Relaxed structures: R-3m CdCN2(01-12) on Fd-3m C(100)

2 cells of CdCN2(01-12) on 6 of C(100), with [2-1-10] along [001]; the film is strained by +1.2% and +0.7% in the plane and −0.4% along its normal. The learned potential PET-MAD placed the film on the substrate, for up to three pairs of terminations. DFT then relaxed up to 6 Å on each side of the interface, with the rest of the substrate held and the rest of the film rigid, and the same atoms of each slab alone.

The strained slab of R-3m CdCN2(01-12) alone (14 C, 14 Cd and 28 N atoms), relaxed in r2SCAN+rVV10:
56
Lattice="2.5165 2.5165 0 -7.5494 7.5494 0 0 0 30.72" pbc="T T F"
N 1.153 3.086 6.695
N -2.622 6.861 6.695
C 0.317 3.921 6.992
C -3.458 7.695 6.992
Cd -2.881 4.603 7.078
Cd -6.656 8.377 7.078
N -0.533 4.77 7.313
N -4.308 8.545 7.313
N 0.802 0.915 9.396
N -2.972 4.69 9.396
Cd -0.641 4.88 9.732
Cd -4.416 8.655 9.732
C -0.015 1.735 9.802
C -3.79 5.509 9.802
N -0.835 2.558 10.202
N -4.61 6.333 10.202
N -0.893 5.076 12.041
N -4.668 8.851 12.041
Cd -0.997 2.764 12.551
C -1.634 5.911 12.55
Cd -4.772 6.538 12.551
C -5.409 9.686 12.55
N 1.396 2.971 13.059
N -2.379 6.746 13.059
N -1.304 2.97 14.851
N -5.079 6.745 14.851
Cd 1.108 3.174 15.361
C -2.045 3.806 15.36
Cd -2.666 6.949 15.361
C -5.82 7.58 15.36
N -2.79 4.64 15.869
N -6.564 8.415 15.869
N 0.801 3.381 17.66
N -2.973 7.156 17.66
Cd 0.697 1.069 18.171
C 0.061 4.217 18.17
Cd -3.077 4.844 18.171
C -3.714 7.991 18.17
N -0.684 5.051 18.679
N -4.459 8.826 18.679
N 0.515 1.276 20.517
N -3.26 5.051 20.517
C -0.304 2.103 20.91
C -4.078 5.878 20.91
Cd -0.937 5.251 20.995
Cd -4.712 9.026 20.995
N -1.119 2.927 21.305
N -4.894 6.702 21.305
N -1.031 5.346 23.423
N -4.806 9.121 23.423
Cd -1.2 3.005 23.646
Cd -4.975 6.78 23.646
C 1.894 2.425 23.731
C -1.881 6.2 23.731
N 1.059 3.264 24.011
N -2.716 7.039 24.011
